Relaxed surfaces of La3YO (Pm-3m)

Miller indices refer to the conventional cell with roughly a = 5.2 Å. A slab's termination, or an adsorbate's site, needn't be the most stable one. Unless it was free, the lattice is the bulk crystal's, which may come from another functional.

A (111) slab (30 La, 10 O and 10 Y atoms), relaxed in r2SCAN+rVV10:
50
Lattice="7.304 0 0 0 12.651 0 0 0 30.5493" pbc="T T F"
La 1.933 1.158 9.322
La 5.371 1.158 9.322
La 3.652 4.173 9.345
La 0 10.364 9.344
Y 0 4.271 9.429
La 1.703 7.381 9.377
La 5.601 7.381 9.377
Y 3.652 10.466 9.468
O 0 12.64 9.503
O 3.652 2.173 10.794
O 0 8.381 10.852
Y 0 0.001 11.979
Y 3.652 6.325 12.124
La 1.815 3.184 12.29
La 5.489 3.184 12.29
La 0 6.297 12.343
La 1.845 9.485 12.3
La 5.459 9.485 12.3
La 3.652 12.642 12.26
O 3.652 10.551 13.835
O 0 4.208 13.874
La 1.83 11.612 15.241
La 5.474 11.612 15.241
La 0 2.108 15.275
Y 3.652 2.108 15.275
La 1.83 5.256 15.308
La 5.474 5.256 15.308
Y 0 8.434 15.275
La 3.652 8.434 15.275
O 0 0.009 16.676
O 3.652 6.317 16.714
La 1.845 7.383 18.249
La 5.459 7.383 18.249
La 0 10.571 18.206
La 1.815 1.033 18.26
La 5.489 1.033 18.26
La 3.652 4.226 18.289
Y 3.652 10.543 18.426
Y 0 4.216 18.57
O 0 8.487 19.698
O 3.652 2.044 19.756
O 0 4.228 21.046
Y 3.652 6.402 21.082
Y 0 12.597 21.121
La 3.652 0.044 21.205
La 1.933 3.059 21.228
La 5.371 3.059 21.228
La 0 6.504 21.206
La 1.703 9.487 21.172
La 5.601 9.487 21.172

A (111) slab (15 La, 5 O and 5 Y atoms), relaxed in r2SCAN+rVV10 with the first 10 atoms held:
25
Lattice="7.304 0 0 3.652 6.3255 0 0 0 29.0584" pbc="T T F"
O 7.304 4.217 12.293
Y 0 0 13.784
La 3.652 0 13.784
La 1.826 3.163 13.784
La 5.478 3.163 13.784
O 3.652 2.108 15.275
La 1.826 1.054 16.766
La 5.478 1.054 16.766
La 3.652 4.217 16.766
Y 7.304 4.217 16.766
La 1.689 0.975 7.837
La 5.615 0.975 7.837
La 3.652 4.375 7.837
Y 7.304 4.217 7.906
O 0 0 9.356
Y 3.652 2.108 10.605
La 7.304 2.124 10.801
La 5.492 5.263 10.801
La 9.116 5.263 10.801
O 0 0 18.217
O 7.304 4.217 19.336
La 7.304 2.007 19.646
Y 3.652 2.108 19.648
La 5.39 5.322 19.646
La 9.218 5.322 19.646

A (100) slab (9 La, 3 O and 3 Y atoms), relaxed in r2SCAN+rVV10 with the first 5 atoms held:
15
Lattice="5.1647 0 0 0 5.1647 0 0 0 28.5519" pbc="T T F"
Y 0 0 12.985
La 2.582 2.582 12.985
La 2.582 0 15.567
La 0 2.582 15.567
O 2.582 2.582 15.567
Y 0 0 7.866
La 2.582 2.582 8.021
La 2.582 0 10.379
La 0 2.582 10.379
O 2.582 2.582 10.422
Y 0 0 18.175
La 2.582 2.582 18.156
La 2.582 0 20.797
La 0 2.582 20.797
O 2.582 2.582 20.793

A (110) slab (24 La, 8 O and 8 Y atoms), relaxed in r2SCAN+rVV10:
40
Lattice="7.304 0 0 0 10.3295 0 0 0 30.2481" pbc="T T F"
La 0 10.312 7.57
Y 3.652 0.078 8.046
O 0 8.718 9.083
La 1.937 7.583 9.637
La 5.367 7.583 9.637
La 1.99 2.71 9.659
La 5.314 2.71 9.659
Y 0 10.255 11.025
O 3.652 7.621 11.434
La 3.652 10.258 11.385
O 3.652 2.51 11.509
Y 0 5.068 11.527
La 3.652 5.075 11.717
La 1.8 2.466 13.298
La 5.504 2.466 13.298
La 1.802 7.733 13.276
La 5.502 7.733 13.276
O 0 2.514 15.139
La 0 5.099 15.086
Y 3.652 5.088 15.136
O 0 7.679 15.109
Y 3.652 10.253 15.112
La 0 10.264 15.162
La 1.802 2.568 16.972
La 5.502 2.568 16.972
La 1.8 7.63 16.95
La 5.504 7.63 16.95
La 3.652 10.24 18.531
O 3.652 7.674 18.739
Y 0 10.233 18.721
O 3.652 2.456 18.814
La 3.652 5.094 18.863
Y 0 5.09 19.223
La 1.937 2.418 20.611
La 5.367 2.418 20.611
La 1.99 7.875 20.589
La 5.314 7.875 20.589
O 0 3.553 21.165
Y 3.652 5.243 22.202
La 0 5.147 22.678

A (211) slab (18 La, 6 O and 6 Y atoms), relaxed in r2SCAN+rVV10 with the first 13 atoms held:
30
Lattice="7.304 0 0 0 8.9456 0 0 0 28.291" pbc="T T F"
La 0 0 12.037
Y 3.652 0 12.037
O 3.652 4.473 12.037
La 1.826 2.982 13.091
La 5.478 2.982 13.091
O 0 1.491 14.145
Y 0 5.964 14.145
La 3.652 5.964 14.145
La 1.826 0 15.2
La 5.478 0 15.2
La 0 2.982 16.254
Y 3.652 2.982 16.254
O 3.652 7.455 16.254
Y 3.652 5.944 7.963
La 0 5.97 7.986
La 1.714 8.833 8.82
La 5.59 8.833 8.82
Y 0 2.964 9.88
O 0 7.44 9.94
La 3.652 3.077 10.067
La 1.831 5.959 10.988
La 5.473 5.959 10.988
La 1.799 6.022 17.234
La 5.505 6.022 17.234
Y 0 0.151 18.301
O 0 4.603 18.337
La 3.652 8.916 18.279
O 3.652 2.234 18.831
La 1.73 3.268 19.347
La 5.574 3.268 19.347
